Relaxed structures: Zn(0001) on CaO(001) (rock salt structure)

The metal film is strained to fit the substrate, and the learned potential PET-MAD placed it. DFT then relaxed the substrate's upper half and the film's two nearest planes, with the rest of the film rigid.

The strained film alone (60 Zn atoms), relaxed in r2SCAN+rVV10:
60
Lattice="6.7596 6.7596 0 -6.7596 6.7596 0 0 0 28.3457" pbc="T T F"
Zn -0.502 1.032 15.779
Zn 1.746 2.381 15.799
Zn -0.483 3.74 15.78
Zn -2.751 5.087 15.78
Zn 1.754 5.128 15.79
Zn -5.005 6.435 15.783
Zn -0.508 6.445 15.783
Zn 4.024 6.441 15.781
Zn -2.756 7.798 15.78
Zn 1.748 7.788 15.79
Zn -0.501 9.146 15.783
Zn 4.004 9.143 15.78
Zn -2.775 10.501 15.779
Zn 1.754 10.496 15.778
Zn -0.498 11.846 15.781
Zn 1.009 1.032 18.135
Zn -1.244 2.386 18.132
Zn -3.496 3.737 18.136
Zn 1.008 3.737 18.142
Zn -1.244 5.088 18.134
Zn 3.264 5.093 18.136
Zn -3.497 6.441 18.136
Zn 1.006 6.443 18.137
Zn 5.519 6.441 18.141
Zn -1.246 7.794 18.137
Zn 3.264 7.792 18.136
Zn -3.496 9.146 18.138
Zn 1.01 9.146 18.136
Zn -1.245 10.497 18.137
Zn 1.011 11.847 18.137
Zn -0.503 1.034 20.431
Zn 1.751 2.386 20.431
Zn -0.503 3.738 20.431
Zn -2.756 5.09 20.431
Zn 1.751 5.09 20.431
Zn -5.009 6.442 20.431
Zn -0.503 6.442 20.431
Zn 4.004 6.442 20.431
Zn -2.756 7.794 20.431
Zn 1.751 7.794 20.431
Zn -0.503 9.146 20.431
Zn 4.004 9.146 20.431
Zn -2.756 10.497 20.431
Zn 1.75 10.497 20.431
Zn -0.503 11.849 20.431
Zn 0.999 1.034 22.801
Zn -1.254 2.386 22.801
Zn -3.507 3.738 22.801
Zn 0.999 3.738 22.801
Zn -1.254 5.09 22.801
Zn 3.253 5.09 22.801
Zn -3.507 6.442 22.801
Zn 0.999 6.442 22.801
Zn 5.506 6.442 22.801
Zn -1.254 7.794 22.801
Zn 3.253 7.794 22.801
Zn -3.507 9.146 22.801
Zn 0.999 9.146 22.801
Zn -1.254 10.497 22.801
Zn 0.999 11.849 22.801

The substrate's slab alone (32 Ca and 32 O atoms), relaxed in r2SCAN+rVV10:
64
Lattice="6.7596 6.7596 0 -6.7596 6.7596 0 0 0 28.3457" pbc="T T F"
O 0 -0.001 5.522
Ca -1.69 1.689 5.5
Ca 1.69 1.689 5.5
O -3.38 3.379 5.522
O 0 3.379 5.522
O 3.38 3.379 5.522
Ca -5.07 5.069 5.5
Ca -1.69 5.069 5.5
Ca 1.69 5.069 5.5
Ca 5.07 5.069 5.5
O -3.38 6.759 5.522
O 0 6.759 5.522
O 3.38 6.759 5.522
Ca -1.69 8.449 5.5
Ca 1.69 8.449 5.5
O 0 10.139 5.522
Ca 0 0 7.859
O -1.69 1.69 7.859
O 1.69 1.69 7.859
Ca -3.38 3.38 7.859
Ca 0 3.38 7.859
Ca 3.38 3.38 7.859
O -5.07 5.07 7.859
O -1.69 5.07 7.859
O 1.69 5.07 7.859
O 5.07 5.07 7.859
Ca -3.38 6.76 7.859
Ca 0 6.76 7.859
Ca 3.38 6.76 7.859
O -1.69 8.45 7.859
O 1.69 8.45 7.859
Ca 0 10.139 7.859
O 0 0 10.268
Ca -1.69 1.69 10.257
Ca 1.69 1.69 10.257
O -3.38 3.38 10.268
O 0 3.38 10.268
O 3.38 3.38 10.268
Ca -5.07 5.07 10.257
Ca -1.69 5.07 10.257
Ca 1.69 5.07 10.257
Ca 5.07 5.07 10.257
O -3.38 6.759 10.268
O 0 6.759 10.268
O 3.38 6.759 10.268
Ca -1.69 8.449 10.257
Ca 1.69 8.449 10.257
O 0 10.139 10.268
Ca 0 0 12.619
O -1.69 1.69 12.596
O 1.69 1.69 12.596
Ca -3.38 3.38 12.619
Ca 0 3.38 12.619
Ca 3.38 3.38 12.619
O -5.07 5.069 12.596
O -1.69 5.069 12.596
O 1.69 5.069 12.596
O 5.07 5.07 12.596
Ca -3.38 6.759 12.619
Ca 0 6.759 12.619
Ca 3.38 6.759 12.619
O -1.69 8.449 12.596
O 1.69 8.449 12.596
Ca 0 10.139 12.619

The strained film alone (60 Zn atoms), relaxed in r2SCAN+rVV10:
60
Lattice="6.7596 6.7596 0 -6.7596 6.7596 0 0 0 28.3457" pbc="T T F"
Zn -0.651 1.203 14.911
Zn 1.603 2.555 14.911
Zn -0.651 3.907 14.911
Zn 3.856 3.907 14.911
Zn -2.904 5.259 14.911
Zn 1.603 5.259 14.911
Zn -5.157 6.61 14.911
Zn -0.651 6.61 14.911
Zn 3.856 6.61 14.911
Zn -2.904 7.962 14.911
Zn 1.603 7.962 14.911
Zn -0.651 9.314 14.911
Zn 3.856 9.314 14.911
Zn 1.603 10.666 14.911
Zn -0.651 12.018 14.911
Zn 0.86 1.203 17.297
Zn -1.393 2.555 17.297
Zn -3.646 3.907 17.297
Zn 0.86 3.907 17.297
Zn -1.393 5.259 17.297
Zn 3.114 5.259 17.297
Zn -3.646 6.611 17.297
Zn 0.86 6.611 17.297
Zn 5.367 6.611 17.297
Zn -1.393 7.963 17.297
Zn 3.114 7.963 17.297
Zn -3.646 9.314 17.297
Zn 0.86 9.314 17.297
Zn -1.393 10.666 17.297
Zn 0.86 12.018 17.297
Zn -0.64 1.204 19.617
Zn 1.613 2.555 19.617
Zn -0.64 3.907 19.617
Zn 3.866 3.907 19.617
Zn -2.894 5.259 19.617
Zn 1.613 5.259 19.617
Zn -5.147 6.611 19.617
Zn -0.64 6.611 19.617
Zn 3.866 6.611 19.617
Zn -2.894 7.963 19.617
Zn 1.613 7.963 19.617
Zn -0.64 9.315 19.617
Zn 3.866 9.315 19.617
Zn 1.613 10.667 19.617
Zn -0.64 12.019 19.617
Zn 0.862 1.203 21.988
Zn -1.391 2.555 21.988
Zn -3.645 3.907 21.988
Zn 0.862 3.907 21.988
Zn -1.391 5.259 21.988
Zn 3.115 5.259 21.988
Zn -3.645 6.611 21.988
Zn 0.862 6.611 21.988
Zn 5.368 6.611 21.988
Zn -1.392 7.963 21.988
Zn 3.115 7.963 21.988
Zn -3.645 9.315 21.988
Zn 0.862 9.315 21.988
Zn -1.391 10.667 21.988
Zn 0.862 12.019 21.988
